Relaxed structures from a DFT study of P on Si's site at the C core of the basal 30° Shockley partial in SiC (P63mc)

They can include metastable forms and reference structures, such as a clean host or a free molecule. Learned potentials proposed many of the starting structures, and made any amorphous part.

The defect in the dipole's cell (C448PSi447, charge +1), relaxed in r2SCAN:
896
Lattice="19.1785 -20.1684 -0.681 18.2296 20.1684 0.7312 0 0 12.3107" pbc="T T T"
Si 20.818 -2.2 0.135
C 15.379 -0.329 0.083
Si 11.865 0.283 0.06
C 17.27 -17.957 0.191
Si 20.834 -17.333 0.194
C 20.889 -15.442 0.248
C 20.896 -5.353 0.243
Si 19.106 -4.729 0.23
C 19.05 -2.833 0.16
C 24.431 -2.8 0.186
Si 15.492 -2.22 0.192
Si 26.208 -2.137 0.198
C 15.553 -15.434 0.285
Si 19.113 -14.809 0.259
C 19.142 -12.913 0.29
C 24.502 -12.927 0.314
Si 15.585 -12.288 0.325
Si 20.926 -12.29 0.291
C 15.593 -10.402 0.325
C 20.933 -10.398 0.303
Si 17.369 -9.772 0.302
Si 22.714 -9.762 0.324
C 17.361 -7.878 0.285
C 22.706 -7.861 0.318
Si 15.583 -7.262 0.299
Si 20.919 -7.244 0.284
C 15.56 -5.372 0.272
Si 13.781 -4.757 0.31
Si 24.473 -4.696 0.279
C 13.736 -2.851 0.27
Si 10.249 -2.32 0.328
C 13.806 -12.902 0.364
C 10.257 -10.39 0.426
C 26.288 -10.404 0.385
Si 12.037 -9.776 0.375
C 12.033 -7.891 0.356
Si 10.252 -7.288 0.416
Si 26.285 -7.212 0.393
C 10.249 -5.411 0.418
C 26.28 -5.3 0.359
Si 28.071 -9.768 0.452
C 28.067 -7.857 0.478
Si 8.478 -4.786 0.493
Si 29.895 -4.699 0.544
C 8.489 -2.903 0.529
C 31.673 -5.351 0.597
C 29.939 -2.802 0.604
Si 4.997 -2.223 0.647
Si 8.668 0.253 0.582
C 3.221 -2.845 0.663
Si 31.753 -2.191 0.69
C 5.08 -0.328 0.741
C 31.88 -0.297 0.836
Si 3.326 0.312 0.773
Si 35.421 0.321 0.837
Si 30.142 0.344 0.91
C 3.427 2.201 0.872
Si 7.048 2.789 0.938
C 8.851 2.114 0.989
C 30.202 2.243 1.025
Si 33.74 2.845 0.961
C 7.091 4.684 0.996
Si 5.302 5.339 0.964
Si 7.111 7.861 1.041
Si 28.48 2.972 1.142
Si 10.698 5.301 1.127
Si 32.018 5.375 1.069
C 10.69 7.211 1.126
C 28.491 4.828 1.163
Si 26.71 5.421 1.241
C 26.708 7.298 1.232
Si 12.473 7.854 1.209
Si 28.488 7.904 1.172
C 12.465 9.752 1.217
Si 24.926 10.399 1.227
C 24.928 12.282 1.221
Si 12.472 12.923 1.249
C 24.997 2.253 1.316
C 12.498 4.685 1.264
C 23.182 4.753 1.323
Si 16.08 5.353 1.333
Si 21.405 5.373 1.344
C 16.052 7.246 1.286
C 21.384 7.265 1.311
Si 17.829 7.877 1.306
Si 23.154 7.897 1.285
C 17.818 9.765 1.293
C 23.149 9.777 1.265
Si 14.249 10.39 1.263
Si 19.597 10.399 1.292
C 14.253 12.29 1.282
C 19.603 12.292 1.299
Si 17.827 12.915 1.308
Si 23.157 12.908 1.268
C 17.852 14.805 1.338
C 23.174 14.792 1.298
Si 16.08 15.438 1.338
Si 21.408 15.43 1.335
Si 25.073 0.352 1.438
C 14.342 2.192 1.428
C 19.705 2.215 1.43
Si 12.53 2.795 1.369
Si 17.921 2.839 1.431
Si 23.224 2.865 1.373
C 17.865 4.726 1.361
C 16.132 17.334 1.399
Si 17.921 17.964 1.416
C 23.341 -0.297 1.528
Si 19.805 0.321 1.536
C 18.003 19.859 1.494
C 18.052 -0.321 1.575
Si 14.454 0.304 1.606
C 19.932 -17.959 1.719
Si 18.167 -17.329 1.738
C 16.389 -2.844 1.732
C 21.728 -2.822 1.696
Si 18.149 -2.21 1.687
Si 23.501 -2.182 1.69
C 12.663 -0.349 1.692
C 18.216 -15.439 1.793
Si 16.447 -14.805 1.824
Si 21.792 -14.815 1.797
C 21.82 -12.916 1.828
Si 18.252 -12.29 1.834
C 18.26 -10.401 1.84
Si 20.039 -9.768 1.838
C 14.694 -7.879 1.847
C 20.03 -7.871 1.825
Si 18.248 -7.253 1.817
C 18.224 -5.363 1.781
C 23.581 -5.335 1.82
Si 16.441 -4.739 1.793
Si 21.782 -4.718 1.776
C 27.206 -2.721 1.817
Si 12.826 -2.234 1.808
C 16.472 -12.912 1.854
Si 12.924 -12.275 1.914
Si 23.606 -12.293 1.851
C 12.928 -10.396 1.906
C 23.61 -10.397 1.869
Si 14.703 -9.772 1.867
Si 25.394 -9.76 1.914
C 25.388 -7.848 1.921
Si 12.914 -7.267 1.882
Si 23.598 -7.23 1.862
C 12.894 -5.375 1.865
Si 11.112 -4.759 1.941
Si 27.191 -4.655 1.904
C 11.066 -2.826 1.943
Si 9.364 -9.775 1.974
C 9.362 -7.897 1.96
Si 7.588 -7.277 2.02
Si 28.966 -7.224 2.035
C 7.598 -5.399 2.041
C 28.975 -5.319 2.052
Si 5.836 -4.751 2.102
Si 7.664 -2.26 2.113
Si 29.052 -2.159 2.144
Si 32.581 -4.722 2.16
C 5.877 -2.856 2.16
C 32.632 -2.825 2.228
Si 2.346 -2.209 2.213
C 7.833 -0.367 2.186
Si 34.431 -2.201 2.266
C 2.422 -0.314 2.29
Si 0.667 0.319 2.314
Si 6.025 0.287 2.272
Si 27.635 0.55 2.348
C 34.521 -0.306 2.365
Si 32.762 0.33 2.402
C 6.127 2.174 2.443
Si 4.342 2.82 2.429
C 29.274 -0.293 2.455
C 32.846 2.22 2.495
C 4.395 4.712 2.487
Si 9.78 2.731 2.623
Si 31.093 2.862 2.566
C 9.792 4.645 2.627
C 31.126 4.751 2.614
Si 7.999 5.311 2.56
C 8.008 7.221 2.585
C 27.62 2.369 2.705
Si 29.371 5.418 2.694
C 29.377 7.297 2.703
Si 9.792 7.851 2.654
C 9.788 9.754 2.681
Si 11.57 10.392 2.747
Si 25.852 2.918 2.825
C 25.827 4.792 2.798
Si 13.398 5.333 2.805
Si 24.055 5.397 2.846
C 13.376 7.231 2.764
C 24.043 7.282 2.821
Si 15.155 7.868 2.814
Si 20.494 7.885 2.847
Si 25.818 7.903 2.777
C 15.144 9.759 2.808
C 20.485 9.77 2.83
C 25.815 9.778 2.758
Si 16.926 10.395 2.83
Si 22.262 10.402 2.809
C 11.57 12.299 2.773
C 16.931 12.291 2.842
C 22.267 12.291 2.81
Si 15.152 12.916 2.831
Si 20.494 12.914 2.838
C 11.607 2.136 2.904
C 22.355 2.23 2.931
C 15.192 4.714 2.872
C 20.527 4.736 2.895
Si 18.747 5.362 2.893
C 18.721 7.255 2.852
C 15.178 14.807 2.862
C 20.516 14.801 2.868
Si 18.748 15.436 2.887
C 18.795 17.33 2.944
C 26.054 -0.247 2.99
Si 22.445 0.335 3.047
C 17.037 2.206 2.979
Si 15.243 2.828 2.956
Si 20.578 2.848 2.955
C 15.399 -0.332 3.136
C 20.695 -0.312 3.094
Si 17.149 0.312 3.092
C 19.046 -2.833 3.241
Si 20.814 -2.199 3.215
C 17.271 -17.956 3.268
Si 20.835 -17.333 3.27
C 20.889 -15.442 3.326
Si 19.113 -14.809 3.337
C 15.562 -5.373 3.346
C 20.895 -5.353 3.322
Si 19.104 -4.729 3.309
C 13.74 -2.863 3.333
C 24.447 -2.787 3.262
Si 15.491 -2.222 3.26
Si 26.236 -2.117 3.281
Si 11.788 0.259 3.302
C 15.554 -15.433 3.362
C 13.807 -12.902 3.441
C 19.142 -12.913 3.368
C 24.5 -12.924 3.392
Si 15.586 -12.288 3.401
Si 20.926 -12.29 3.369
C 15.593 -10.402 3.399
C 20.932 -10.398 3.38
Si 17.37 -9.772 3.379
Si 22.714 -9.763 3.402
C 12.033 -7.89 3.433
C 17.362 -7.878 3.361
C 22.705 -7.862 3.396
Si 15.583 -7.262 3.376
Si 20.918 -7.245 3.363
C 26.282 -5.3 3.435
Si 13.783 -4.758 3.384
Si 24.479 -4.69 3.356
C 10.257 -10.388 3.504
C 26.288 -10.404 3.463
Si 12.037 -9.775 3.451
Si 28.071 -9.768 3.53
Si 10.252 -7.288 3.483
Si 26.285 -7.211 3.469
C 10.247 -5.414 3.488
C 28.067 -7.857 3.555
Si 8.474 -4.792 3.581
Si 29.893 -4.7 3.627
C 8.474 -2.917 3.642
Si 10.226 -2.317 3.593
C 31.672 -5.351 3.675
C 3.22 -2.844 3.735
C 29.935 -2.804 3.694
Si 4.997 -2.223 3.716
Si 31.748 -2.187 3.774
C 5.084 -0.327 3.787
Si 3.328 0.312 3.831
Si 8.592 0.263 3.836
C 31.86 -0.293 3.933
Si 35.423 0.321 3.914
C 3.429 2.201 3.947
Si 30.102 0.352 4.005
Si 7.033 2.804 4.022
Si 33.74 2.846 4.038
Si 5.298 5.344 4.043
C 8.812 2.138 4.086
C 30.205 2.241 4.109
C 7.082 4.694 4.075
Si 32.019 5.375 4.146
Si 7.11 7.861 4.119
C 10.217 -0.506 4.159
Si 28.475 2.928 4.229
C 28.486 4.804 4.245
Si 10.7 5.299 4.199
C 10.691 7.21 4.202
Si 28.487 7.906 4.25
C 12.503 4.687 4.335
Si 26.713 5.415 4.319
C 26.71 7.296 4.309
Si 12.473 7.853 4.286
C 12.465 9.751 4.296
C 23.149 9.777 4.343
Si 14.249 10.39 4.341
Si 24.926 10.399 4.303
C 24.929 12.283 4.297
Si 12.472 12.923 4.327
Si 23.157 12.908 4.343
C 24.997 2.262 4.39
Si 12.54 2.8 4.43
Si 23.225 2.866 4.448
C 17.864 4.725 4.44
C 23.182 4.754 4.4
Si 16.079 5.35 4.409
Si 21.406 5.374 4.421
C 16.052 7.245 4.365
C 21.384 7.265 4.388
Si 17.829 7.877 4.384
Si 23.154 7.897 4.362
C 17.817 9.765 4.371
Si 19.597 10.399 4.37
C 14.253 12.29 4.36
C 19.603 12.292 4.377
Si 17.827 12.915 4.386
C 17.852 14.804 4.417
C 23.174 14.792 4.371
Si 16.08 15.438 4.416
Si 21.408 15.431 4.41
Si 25.113 0.37 4.498
C 14.356 2.192 4.501
C 19.703 2.215 4.509
Si 17.918 2.837 4.508
C 16.133 17.333 4.477
Si 17.922 17.964 4.494
C 23.361 -0.289 4.587
Si 19.796 0.32 4.617
C 18.004 19.859 4.572
C 18.035 -0.32 4.659
Si 14.536 0.301 4.668
C 19.934 -17.96 4.796
Si 18.167 -17.33 4.816
C 16.379 -2.84 4.814
C 21.732 -2.82 4.771
Si 18.143 -2.21 4.766
Si 23.506 -2.174 4.762
C 12.845 -0.365 4.768
C 18.217 -15.439 4.871
Si 16.446 -14.805 4.901
Si 21.788 -14.811 4.875
C 16.471 -12.911 4.932
C 21.818 -12.914 4.906
Si 18.252 -12.29 4.912
Si 23.606 -12.293 4.929
C 18.26 -10.401 4.917
C 23.611 -10.397 4.948
Si 14.708 -9.777 4.944
Si 20.039 -9.768 4.916
C 14.705 -7.892 4.924
C 20.029 -7.871 4.903
Si 18.246 -7.253 4.894
Si 23.598 -7.23 4.938
C 12.928 -5.415 4.944
C 18.221 -5.363 4.859
C 23.582 -5.335 4.894
Si 16.437 -4.738 4.871
Si 21.784 -4.717 4.852
C 27.197 -2.731 4.898
Si 12.869 -2.262 4.883
Si 12.925 -12.275 4.99
C 12.929 -10.395 4.983
Si 25.394 -9.76 4.992
C 9.364 -7.89 5.038
C 25.389 -7.848 4.998
Si 12.931 -7.287 4.96
Si 11.153 -4.84 5.014
Si 27.188 -4.658 4.983
C 11.165 -3.009 5.015
Si 9.365 -9.772 5.051
Si 7.587 -7.28 5.099
Si 28.965 -7.226 5.113
C 7.589 -5.405 5.122
C 28.973 -5.323 5.13
Si 5.826 -4.758 5.181
Si 32.582 -4.723 5.237
C 5.842 -2.87 5.239
Si 7.597 -2.254 5.193
Si 29.022 -2.148 5.223
C 32.637 -2.828 5.303
Si 2.353 -2.209 5.291
Si 34.433 -2.201 5.342
C 7.612 -0.359 5.288
C 2.439 -0.314 5.367
C 34.528 -0.306 5.439
Si 0.674 0.317 5.391
Si 5.925 0.302 5.364
C 29.161 -0.262 5.516
Si 32.774 0.331 5.47
C 6.101 2.187 5.524
Si 4.331 2.832 5.509
C 32.849 2.221 5.573
Si 31.097 2.864 5.64
C 4.389 4.72 5.565
Si 8.001 5.312 5.636
Si 9.793 2.745 5.686
C 9.797 4.651 5.704
C 31.127 4.752 5.691
C 8.009 7.22 5.663
Si 9.793 7.848 5.732
C 27.591 2.373 5.779
Si 29.372 5.421 5.763
C 13.373 7.224 5.844
C 29.378 7.298 5.777
C 9.788 9.752 5.759
C 25.816 9.78 5.835
Si 11.57 10.392 5.825
C 10.237 -0.519 5.901
Si 25.837 2.929 5.9
C 25.822 4.798 5.878
Si 13.396 5.323 5.885
Si 24.052 5.401 5.923
C 18.722 7.255 5.929
C 24.042 7.285 5.899
Si 15.154 7.865 5.892
Si 20.495 7.885 5.925
Si 25.818 7.904 5.854
C 15.143 9.757 5.886
C 20.486 9.771 5.908
Si 16.925 10.394 5.907
Si 22.262 10.403 5.886
C 11.569 12.298 5.851
C 16.931 12.29 5.92
C 22.268 12.292 5.887
Si 15.152 12.915 5.909
Si 20.495 12.915 5.916
C 15.179 14.806 5.94
C 20.518 14.802 5.946
C 25.946 -0.285 6.047
C 11.635 2.155 5.965
C 22.359 2.23 6.008
Si 15.242 2.825 6.032
Si 20.58 2.848 6.031
C 15.19 4.711 5.953
C 20.528 4.736 5.972
Si 18.749 5.362 5.969
Si 18.749 15.436 5.964
C 18.798 17.331 6.022
Si 22.458 0.335 6.115
Si 27.589 0.554 6.142
C 17.035 2.205 6.061
C 20.706 -0.311 6.167
Si 11.845 0.276 6.201
Si 17.146 0.313 6.192
C 17.27 -17.957 6.346
Si 20.833 -17.332 6.35
C 19.05 -2.833 6.315
C 24.431 -2.8 6.341
Si 20.818 -2.2 6.29
C 15.384 -0.331 6.252
C 15.553 -15.434 6.44
C 20.888 -15.442 6.404
Si 19.113 -14.809 6.415
C 19.142 -12.913 6.446
Si 20.926 -12.289 6.447
C 17.361 -7.878 6.44
Si 20.919 -7.244 6.44
C 15.56 -5.372 6.428
C 20.896 -5.353 6.398
Si 19.106 -4.73 6.385
Si 24.473 -4.696 6.434
C 13.736 -2.852 6.437
Si 15.492 -2.221 6.352
Si 26.208 -2.137 6.353
C 13.806 -12.903 6.519
C 24.503 -12.928 6.47
Si 15.585 -12.288 6.48
C 15.593 -10.403 6.48
C 20.933 -10.398 6.458
C 26.289 -10.406 6.541
Si 12.037 -9.776 6.53
Si 17.369 -9.772 6.457
Si 22.714 -9.763 6.479
C 12.033 -7.891 6.511
C 22.706 -7.861 6.473
Si 15.583 -7.262 6.454
Si 26.285 -7.212 6.548
C 26.28 -5.3 6.515
Si 13.781 -4.758 6.468
Si 10.244 -2.325 6.484
C 10.257 -10.39 6.581
Si 28.071 -9.769 6.607
C 28.067 -7.857 6.633
Si 10.252 -7.29 6.57
C 10.248 -5.415 6.572
Si 8.476 -4.788 6.647
Si 29.895 -4.699 6.699
C 8.485 -2.907 6.686
Si 8.657 0.244 6.74
C 31.673 -5.351 6.752
C 3.219 -2.845 6.819
C 29.939 -2.802 6.759
Si 4.995 -2.223 6.802
Si 31.753 -2.191 6.845
C 5.073 -0.328 6.899
Si 3.322 0.312 6.93
C 31.88 -0.297 6.992
Si 35.421 0.321 6.992
C 3.425 2.202 7.028
Si 30.142 0.344 7.065
C 8.847 2.109 7.143
Si 7.043 2.788 7.091
Si 33.739 2.846 7.116
Si 5.301 5.339 7.12
C 30.202 2.243 7.181
C 7.091 4.682 7.151
Si 32.018 5.375 7.225
Si 7.112 7.859 7.196
Si 28.48 2.972 7.297
C 28.491 4.828 7.318
Si 10.699 5.293 7.278
C 10.691 7.205 7.282
Si 28.488 7.904 7.327
C 12.497 4.669 7.426
Si 26.71 5.42 7.396
C 16.053 7.245 7.442
C 26.708 7.298 7.387
Si 12.473 7.853 7.364
Si 23.154 7.897 7.44
C 12.465 9.751 7.373
C 17.818 9.765 7.449
C 23.149 9.777 7.421
Si 14.249 10.39 7.418
Si 19.597 10.399 7.448
Si 24.926 10.399 7.382
C 14.253 12.289 7.438
C 24.928 12.281 7.377
Si 12.472 12.923 7.404
Si 23.157 12.907 7.423
C 24.998 2.253 7.471
Si 12.539 2.777 7.506
Si 23.224 2.865 7.528
C 17.866 4.726 7.517
C 23.182 4.753 7.478
Si 16.081 5.352 7.486
Si 21.406 5.373 7.499
C 21.384 7.265 7.466
Si 17.83 7.877 7.461
C 19.603 12.292 7.454
Si 17.827 12.915 7.463
C 17.852 14.804 7.494
C 23.173 14.791 7.454
Si 16.08 15.438 7.494
Si 21.408 15.43 7.49
Si 25.073 0.352 7.593
C 14.344 2.186 7.585
C 19.706 2.215 7.586
Si 17.922 2.839 7.585
C 16.132 17.334 7.555
Si 17.921 17.964 7.571
C 18.003 19.859 7.649
C 18.058 -0.322 7.732
C 23.341 -0.297 7.683
Si 19.809 0.321 7.692
Si 18.153 -2.211 7.843
Si 23.501 -2.182 7.845
Si 14.467 0.307 7.77
C 19.932 -17.959 7.875
Si 18.166 -17.329 7.894
C 18.216 -15.439 7.948
C 18.225 -5.364 7.936
Si 16.443 -4.742 7.948
Si 21.783 -4.718 7.931
C 16.393 -2.846 7.889
C 21.729 -2.822 7.851
C 12.628 -0.347 7.906
Si 16.447 -14.805 7.979
Si 21.791 -14.815 7.952
C 16.472 -12.912 8.01
C 21.82 -12.916 7.983
Si 18.252 -12.29 7.99
Si 23.606 -12.294 8.006
C 18.26 -10.401 7.995
C 23.61 -10.397 8.025
Si 14.703 -9.773 8.022
Si 20.039 -9.768 7.994
C 14.695 -7.88 8.002
C 20.031 -7.871 7.98
Si 12.914 -7.271 8.038
Si 18.249 -7.254 7.972
Si 23.598 -7.23 8.017
C 12.894 -5.38 8.023
C 23.581 -5.335 7.975
C 27.206 -2.721 7.972
Si 12.824 -2.258 7.973
Si 12.924 -12.276 8.069
C 12.928 -10.397 8.061
Si 9.364 -9.776 8.129
Si 25.394 -9.76 8.07
C 9.362 -7.898 8.115
C 25.388 -7.849 8.076
Si 11.112 -4.771 8.094
Si 27.191 -4.654 8.06
C 11.066 -2.841 8.097
Si 7.588 -7.278 8.176
Si 28.965 -7.224 8.19
C 7.597 -5.399 8.198
C 28.975 -5.319 8.207
Si 5.835 -4.752 8.258
Si 32.581 -4.722 8.315
C 5.876 -2.857 8.316
Si 7.66 -2.261 8.265
Si 29.052 -2.159 8.3
C 7.824 -0.368 8.344
C 32.632 -2.825 8.383
Si 2.346 -2.209 8.369
Si 34.431 -2.201 8.421
C 2.42 -0.314 8.447
Si 6.018 0.287 8.428
C 34.521 -0.306 8.52
Si 0.666 0.319 8.47
Si 27.635 0.55 8.503
C 29.274 -0.293 8.61
Si 32.762 0.33 8.557
C 6.125 2.173 8.599
Si 4.34 2.82 8.584
C 4.395 4.712 8.642
C 32.846 2.22 8.651
Si 31.093 2.862 8.721
Si 8.001 5.304 8.715
C 8.012 7.215 8.741
Si 9.763 2.717 8.77
C 9.802 4.629 8.783
C 31.126 4.751 8.77
Si 29.37 5.418 8.85
Si 9.793 7.848 8.809
C 9.788 9.752 8.836
C 27.62 2.369 8.861
C 13.376 7.226 8.918
C 29.377 7.297 8.858
Si 25.818 7.903 8.932
C 25.815 9.778 8.913
Si 11.569 10.392 8.902
C 11.569 12.299 8.928
Si 25.852 2.918 8.981
C 15.193 4.714 9.027
C 25.827 4.792 8.954
Si 13.4 5.329 8.959
Si 18.748 5.362 9.048
Si 24.055 5.397 9.001
C 18.721 7.255 9.007
C 24.043 7.282 8.976
Si 15.156 7.867 8.968
Si 20.495 7.885 9.002
C 15.143 9.757 8.963
C 20.485 9.77 8.985
Si 16.926 10.395 8.985
Si 22.262 10.402 8.964
C 16.931 12.29 8.998
C 22.267 12.291 8.965
Si 15.152 12.915 8.986
Si 20.494 12.914 8.994
C 15.178 14.807 9.017
C 20.516 14.801 9.024
Si 18.747 15.435 9.042
C 26.054 -0.247 9.146
C 11.626 2.076 9.083
C 17.039 2.206 9.134
C 22.356 2.23 9.087
Si 15.248 2.832 9.111
Si 20.579 2.848 9.11
C 20.527 4.736 9.051
C 18.795 17.329 9.1
C 20.698 -0.311 9.25
Si 17.159 0.312 9.246
Si 22.447 0.335 9.203
C 15.406 -0.335 9.29
C 17.27 -17.956 9.424
Si 20.835 -17.333 9.426
C 19.049 -2.834 9.396
C 24.447 -2.787 9.418
Si 15.498 -2.227 9.416
Si 20.816 -2.199 9.37
Si 26.237 -2.118 9.436
C 15.553 -15.433 9.518
C 20.889 -15.443 9.481
Si 19.113 -14.809 9.492
C 19.142 -12.913 9.523
C 24.501 -12.925 9.547
Si 20.926 -12.29 9.524
C 20.933 -10.398 9.536
Si 17.37 -9.773 9.534
C 17.362 -7.879 9.516
Si 15.584 -7.264 9.531
Si 20.919 -7.245 9.518
C 15.564 -5.376 9.502
C 20.896 -5.354 9.477
Si 13.785 -4.768 9.54
Si 19.106 -4.73 9.464
Si 24.479 -4.69 9.511
C 13.745 -2.869 9.49
P 11.805 0.253 9.46
C 13.807 -12.903 9.597
Si 15.586 -12.289 9.556
C 15.593 -10.403 9.555
C 26.289 -10.406 9.617
Si 12.037 -9.776 9.606
Si 22.714 -9.764 9.557
C 12.033 -7.892 9.588
C 22.706 -7.863 9.551
Si 10.252 -7.292 9.639
Si 26.285 -7.212 9.624
C 10.247 -5.417 9.644
C 26.282 -5.3 9.59
C 10.256 -10.388 9.66
Si 28.071 -9.769 9.684
C 28.067 -7.857 9.71
Si 8.475 -4.793 9.737
Si 10.235 -2.34 9.732
C 31.672 -5.351 9.83
Si 29.893 -4.7 9.782
C 8.479 -2.909 9.796
C 29.935 -2.804 9.849
C 3.22 -2.845 9.891
Si 4.997 -2.223 9.871
Si 31.748 -2.187 9.93
C 5.084 -0.328 9.944
Si 3.327 0.312 9.988
Si 8.59 0.268 9.977
C 31.86 -0.293 10.088
Si 35.422 0.321 10.07
C 3.429 2.201 10.103
Si 30.102 0.352 10.161
C 8.817 2.134 10.242
Si 7.031 2.803 10.177
Si 33.74 2.846 10.193
C 7.085 4.691 10.231
Si 5.299 5.343 10.198
C 10.25 -0.499 10.275
C 30.205 2.241 10.265
Si 32.019 5.375 10.302
Si 7.112 7.859 10.274
Si 28.475 2.928 10.384
C 28.486 4.804 10.4
Si 10.7 5.296 10.356
C 10.692 7.207 10.357
Si 12.473 7.853 10.44
Si 28.487 7.906 10.405
C 24.998 2.262 10.546
C 12.502 4.679 10.486
Si 26.713 5.415 10.474
C 16.052 7.245 10.519
C 21.384 7.265 10.543
C 26.709 7.295 10.465
Si 17.829 7.877 10.539
Si 23.154 7.897 10.517
C 12.465 9.751 10.45
C 17.817 9.765 10.526
C 23.149 9.777 10.498
Si 14.249 10.39 10.496
Si 19.597 10.399 10.526
Si 24.926 10.399 10.459
C 14.253 12.29 10.515
C 19.603 12.292 10.532
C 24.929 12.283 10.453
Si 12.472 12.923 10.482
Si 17.827 12.915 10.541
Si 23.157 12.908 10.499
C 23.173 14.792 10.527
Si 12.556 2.801 10.612
Si 23.225 2.866 10.603
C 17.865 4.725 10.595
C 23.182 4.754 10.555
Si 16.08 5.351 10.566
Si 21.406 5.374 10.577
C 17.852 14.804 10.572
Si 16.08 15.438 10.571
Si 21.408 15.43 10.566
C 16.133 17.333 10.632
Si 17.921 17.964 10.649
C 23.362 -0.289 10.743
Si 25.113 0.37 10.654
C 14.365 2.195 10.657
C 19.703 2.215 10.664
Si 17.919 2.837 10.665
C 18.004 19.859 10.728
C 18.039 -0.32 10.813
Si 14.553 0.312 10.812
Si 19.799 0.32 10.772
C 21.733 -2.82 10.927
Si 18.146 -2.21 10.921
Si 23.506 -2.174 10.918
C 12.829 -0.334 10.866
C 19.935 -17.96 10.952
Si 18.167 -17.33 10.971
C 18.217 -15.44 11.026
Si 21.789 -14.811 11.03
C 18.222 -5.363 11.014
C 23.583 -5.335 11.05
Si 16.438 -4.74 11.027
Si 21.785 -4.717 11.008
C 16.382 -2.842 10.968
Si 12.868 -2.278 11.027
Si 16.446 -14.805 11.057
C 16.471 -12.911 11.088
C 21.819 -12.914 11.061
Si 12.925 -12.275 11.146
Si 18.252 -12.29 11.067
Si 23.606 -12.294 11.084
C 12.929 -10.395 11.139
C 18.26 -10.401 11.073
C 23.611 -10.397 11.103
Si 14.708 -9.778 11.1
Si 20.039 -9.768 11.072
Si 25.394 -9.76 11.147
C 14.705 -7.892 11.08
C 20.029 -7.871 11.058
Si 12.93 -7.29 11.116
Si 18.247 -7.254 11.05
Si 23.598 -7.23 11.093
C 12.927 -5.418 11.099
Si 27.188 -4.658 11.138
C 27.197 -2.731 11.053
Si 9.365 -9.772 11.207
C 9.364 -7.89 11.194
C 25.389 -7.848 11.153
Si 11.153 -4.845 11.17
C 11.166 -3.009 11.165
Si 7.587 -7.279 11.254
Si 28.965 -7.226 11.268
C 7.59 -5.402 11.277
C 28.973 -5.323 11.285
Si 5.826 -4.758 11.336
Si 7.6 -2.254 11.35
Si 32.582 -4.723 11.392
C 5.845 -2.869 11.394
Si 2.353 -2.209 11.447
Si 29.022 -2.148 11.379
C 7.63 -0.359 11.435
C 32.637 -2.828 11.458
Si 34.433 -2.201 11.498
C 2.439 -0.314 11.523
Si 0.674 0.317 11.547
Si 5.933 0.301 11.516
C 34.528 -0.306 11.595
Si 32.774 0.331 11.626
C 29.161 -0.262 11.671
C 6.104 2.185 11.679
C 32.849 2.221 11.728
Si 4.332 2.831 11.664
C 4.39 4.719 11.72
Si 9.799 2.748 11.848
Si 31.097 2.864 11.796
C 31.127 4.752 11.846
Si 8.001 5.312 11.793
C 8.009 7.22 11.819
C 27.591 2.373 11.934
C 9.798 4.653 11.86
Si 29.372 5.421 11.919
C 29.378 7.298 11.933
Si 9.793 7.849 11.887
C 9.788 9.753 11.913
C 10.26 -0.51 12.03
C 25.822 4.798 12.033
Si 13.396 5.327 12.042
C 13.374 7.226 11.996
Si 15.155 7.866 12.046
Si 25.818 7.904 12.009
C 15.143 9.757 12.041
C 25.816 9.78 11.99
Si 11.57 10.392 11.98
Si 22.262 10.403 12.042
C 11.569 12.299 12.006
C 22.268 12.292 12.043
C 11.642 2.16 12.124
Si 25.837 2.929 12.055
C 15.191 4.714 12.108
C 20.528 4.736 12.128
Si 18.748 5.362 12.125
Si 24.052 5.401 12.079
C 18.721 7.255 12.085
C 24.042 7.285 12.054
Si 20.495 7.885 12.08
C 20.486 9.771 12.063
Si 16.925 10.394 12.063
C 16.931 12.29 12.075
Si 15.152 12.915 12.064
Si 20.495 12.915 12.071
C 15.179 14.806 12.095
C 20.518 14.802 12.101
Si 18.749 15.436 12.12
C 25.947 -0.285 12.202
C 17.036 2.206 12.216
C 22.359 2.23 12.164
Si 15.244 2.829 12.197
Si 20.58 2.848 12.187
C 18.798 17.331 12.177
C 20.705 -0.311 12.323
Si 17.144 0.313 12.342
Si 22.458 0.335 12.271
Si 27.589 0.554 12.297
